Relaxed structures from a DFT study of these cases:
- Cu in place of one Al atom in the top plane of the Al-terminated θ-CuAl2(001) surface
- Cu in place of one Al atom 2.3 Å below the Al-terminated θ-CuAl2(001) surface
- Cu in place of one Al atom 4.7 Å below the Al-terminated θ-CuAl2(001) surface

They can include metastable forms, forms that only their symmetry keeps from distorting, and reference structures, such as a clean host or a free molecule. Many lattices were held, and may come from another functional. Learned potentials proposed many of the starting structures, and made any amorphous part.

A slab (47 Al and 21 Cu atoms), relaxed in rev-vdW-DF2 with the first 24 atoms held:
68
Lattice="8.5418 0 0 0 8.5418 0 0 0 25.7" pbc="T T F"
Al 2.135 0.783 5.5
Al 5.054 2.135 5.5
Al 7.758 2.135 5.5
Al 2.135 3.488 5.5
Al 6.406 5.054 5.5
Al 0.783 6.406 5.5
Al 3.488 6.406 5.5
Al 6.406 7.758 5.5
Cu 0 0 6.717
Cu 4.271 0 6.717
Cu 0 4.271 6.717
Cu 4.271 4.271 6.717
Al 6.406 0.783 7.934
Al 0.783 2.135 7.934
Al 3.488 2.135 7.934
Al 6.406 3.488 7.934
Al 2.135 5.054 7.934
Al 5.054 6.406 7.934
Al 7.758 6.406 7.934
Al 2.135 7.758 7.934
Cu 0 0 9.15
Cu 4.271 0 9.15
Cu 0 4.271 9.15
Cu 4.271 4.271 9.15
Al 6.405 5.057 10.347
Al 2.134 0.771 10.371
Al 5.046 2.133 10.36
Al 7.757 2.133 10.354
Al 2.135 3.493 10.352
Al 0.778 6.412 10.362
Al 3.49 6.409 10.353
Al 6.405 7.764 10.355
Cu 8.539 4.273 11.547
Cu 4.271 4.275 11.556
Cu 4.272 8.535 11.572
Cu 8.535 8.54 11.57
Al 0.78 2.131 12.748
Al 6.402 3.487 12.748
Al 2.136 5.074 12.744
Al 6.398 0.767 12.793
Al 3.499 2.133 12.758
Al 5.03 6.418 12.8
Al 7.759 6.416 12.778
Al 2.133 7.773 12.789
Cu 0.013 4.282 13.949
Cu 4.263 0.013 14.02
Cu 8.528 0.009 14.012
Cu 4.255 4.284 13.974
Al 5.042 2.157 15.146
Al 7.744 2.169 15.131
Al 2.127 3.466 15.128
Al 6.407 5.051 15.089
Al 2.129 0.761 15.183
Al 0.795 6.428 15.156
Al 6.391 7.776 15.232
Al 3.544 6.426 15.261
Cu 4.218 4.21 16.436
Cu 0.02 4.277 16.404
Cu 4.303 0.029 16.54
Cu 8.498 0.03 16.516
Cu 5.351 6.297 17.13
Al 6.393 1.158 17.435
Al 3.396 2.121 17.481
Al 0.758 2.17 17.48
Al 2.132 5.08 17.451
Al 7.772 6.389 17.513
Al 2.124 7.711 17.481
Al 6.391 3.861 17.615

A slab (47 Al and 21 Cu atoms), relaxed in rev-vdW-DF2 with the first 24 atoms held:
68
Lattice="8.5418 0 0 0 8.5418 0 0 0 25.7" pbc="T T F"
Al 2.135 0.783 5.5
Al 5.054 2.135 5.5
Al 7.758 2.135 5.5
Al 2.135 3.488 5.5
Al 6.406 5.054 5.5
Al 0.783 6.406 5.5
Al 3.488 6.406 5.5
Al 6.406 7.758 5.5
Cu 0 0 6.717
Cu 4.271 0 6.717
Cu 0 4.271 6.717
Cu 4.271 4.271 6.717
Al 6.406 0.783 7.934
Al 0.783 2.135 7.934
Al 3.488 2.135 7.934
Al 6.406 3.488 7.934
Al 2.135 5.054 7.934
Al 5.054 6.406 7.934
Al 7.758 6.406 7.934
Al 2.135 7.758 7.934
Cu 0 0 9.15
Cu 4.271 0 9.15
Cu 0 4.271 9.15
Cu 4.271 4.271 9.15
Al 2.134 0.776 10.361
Al 5.044 2.135 10.361
Al 7.753 2.135 10.358
Al 2.134 3.495 10.361
Al 6.405 5.05 10.354
Al 0.779 6.406 10.362
Al 3.488 6.406 10.355
Al 6.405 7.761 10.353
Cu 4.271 4.274 11.563
Cu 8.537 4.271 11.559
Cu 4.271 8.538 11.563
Cu 8.536 8.54 11.559
Al 0.776 2.134 12.749
Al 6.4 0.774 12.773
Al 3.499 2.134 12.763
Al 6.4 3.493 12.771
Al 2.133 5.057 12.765
Al 5.03 6.405 12.791
Al 7.761 6.406 12.777
Al 2.133 7.756 12.764
Cu 4.26 0 13.993
Cu 0 4.271 13.981
Cu 4.26 4.268 13.992
Cu 0 8.539 13.982
Al 6.4 5.053 15.149
Al 2.13 0.781 15.156
Al 5.057 2.133 15.163
Al 7.751 2.134 15.156
Al 2.131 3.486 15.153
Al 0.788 6.405 15.165
Al 3.533 6.405 15.244
Al 6.399 7.759 15.152
Cu 0.002 0.005 16.46
Cu 4.258 0.037 16.477
Cu 4.259 4.23 16.473
Cu 0.003 4.264 16.458
Cu 5.328 6.403 17.13
Al 6.397 0.787 17.494
Al 0.78 2.135 17.479
Al 3.423 2.135 17.485
Al 6.399 3.485 17.492
Al 2.141 5.088 17.466
Al 7.738 6.405 17.514
Al 2.137 7.711 17.464

A slab (47 Al and 21 Cu atoms), relaxed in rev-vdW-DF2 with the first 24 atoms held:
68
Lattice="8.5418 0 0 0 8.5418 0 0 0 25.7" pbc="T T F"
Al 2.135 0.783 5.5
Al 5.054 2.135 5.5
Al 7.758 2.135 5.5
Al 2.135 3.488 5.5
Al 6.406 5.054 5.5
Al 0.783 6.406 5.5
Al 3.488 6.406 5.5
Al 6.406 7.758 5.5
Cu 0 0 6.717
Cu 4.271 0 6.717
Cu 0 4.271 6.717
Cu 4.271 4.271 6.717
Al 6.406 0.783 7.934
Al 0.783 2.135 7.934
Al 3.488 2.135 7.934
Al 6.406 3.488 7.934
Al 2.135 5.054 7.934
Al 5.054 6.406 7.934
Al 7.758 6.406 7.934
Al 2.135 7.758 7.934
Cu 0 0 9.15
Cu 4.271 0 9.15
Cu 0 4.271 9.15
Cu 4.271 4.271 9.15
Al 2.142 0.776 10.363
Al 5.052 2.136 10.36
Al 7.767 2.136 10.352
Al 2.142 3.496 10.364
Al 6.412 5.055 10.359
Al 0.766 6.407 10.356
Al 3.481 6.407 10.367
Al 6.412 7.758 10.36
Cu 0.007 0.001 11.551
Cu 0.007 4.272 11.55
Cu 4.277 4.284 11.56
Cu 4.276 8.531 11.559
Al 6.42 0.776 12.741
Al 0.815 2.137 12.729
Al 6.42 3.497 12.742
Al 3.527 2.137 12.754
Al 2.14 5.057 12.788
Al 5.097 6.408 12.768
Al 7.854 6.408 12.837
Al 2.14 7.759 12.788
Cu 0.029 0.045 13.962
Cu 0.028 4.23 13.961
Cu 4.305 4.282 13.981
Cu 4.306 8.535 13.981
Cu 0.926 6.409 15.009
Al 2.174 0.777 15.14
Al 5.057 2.138 15.14
Al 7.753 2.138 15.129
Al 2.173 3.5 15.14
Al 6.464 5.061 15.117
Al 6.464 7.759 15.12
Al 3.454 6.41 15.163
Cu 0.02 0.067 16.408
Cu 0.021 4.211 16.406
Cu 4.29 4.309 16.467
Cu 4.291 8.511 16.468
Al 7.955 6.409 17.276
Al 6.415 0.827 17.425
Al 0.909 2.139 17.412
Al 6.416 3.463 17.426
Al 2.095 5.12 17.377
Al 5.303 6.41 17.385
Al 2.095 7.702 17.378
Al 3.525 2.139 17.465

A slab (47 Al and 21 Cu atoms), relaxed in rev-vdW-DF2 with the first 24 atoms held:
68
Lattice="8.5418 0 0 0 8.5418 0 0 0 25.7" pbc="T T F"
Al 2.135 0.783 5.5
Al 5.054 2.135 5.5
Al 7.758 2.135 5.5
Al 2.135 3.488 5.5
Al 6.406 5.054 5.5
Al 0.783 6.406 5.5
Al 3.488 6.406 5.5
Al 6.406 7.758 5.5
Cu 0 0 6.717
Cu 4.271 0 6.717
Cu 0 4.271 6.717
Cu 4.271 4.271 6.717
Al 6.406 0.783 7.934
Al 0.783 2.135 7.934
Al 3.488 2.135 7.934
Al 6.406 3.488 7.934
Al 2.135 5.054 7.934
Al 5.054 6.406 7.934
Al 7.758 6.406 7.934
Al 2.135 7.758 7.934
Cu 0 0 9.15
Cu 4.271 0 9.15
Cu 0 4.271 9.15
Cu 4.271 4.271 9.15
Al 7.742 2.135 10.34
Al 2.13 0.777 10.356
Al 5.043 2.135 10.355
Al 2.13 3.497 10.357
Al 6.417 5.064 10.374
Al 0.706 6.406 10.436
Al 3.449 6.406 10.357
Al 6.417 7.75 10.375
Cu 8.53 0.031 11.549
Cu 8.529 4.239 11.549
Cu 4.263 4.286 11.549
Cu 4.261 8.527 11.55
Al 6.404 0.756 12.733
Al 0.79 2.135 12.726
Al 3.502 2.135 12.732
Al 6.404 3.509 12.733
Al 2.104 5.046 12.731
Al 5.135 6.406 12.734
Al 2.103 7.762 12.732
Cu 7.725 6.407 12.789
Cu 0 0.036 13.956
Cu 8.541 4.232 13.955
Cu 4.265 4.281 13.96
Cu 4.264 8.529 13.961
Al 0.734 6.406 15.039
Al 2.134 0.79 15.126
Al 5.047 2.135 15.123
Al 7.735 2.135 15.123
Al 2.133 3.486 15.124
Al 6.427 5.076 15.087
Al 3.445 6.405 15.111
Al 6.428 7.739 15.088
Cu 8.535 0.012 16.425
Cu 4.265 4.289 16.429
Cu 8.534 4.265 16.422
Cu 4.262 8.528 16.43
Al 6.393 0.825 17.402
Al 0.829 2.14 17.404
Al 3.456 2.139 17.418
Al 6.396 3.455 17.403
Al 2.115 5.097 17.404
Al 5.15 6.41 17.385
Al 7.776 6.409 17.415
Al 2.115 7.709 17.4
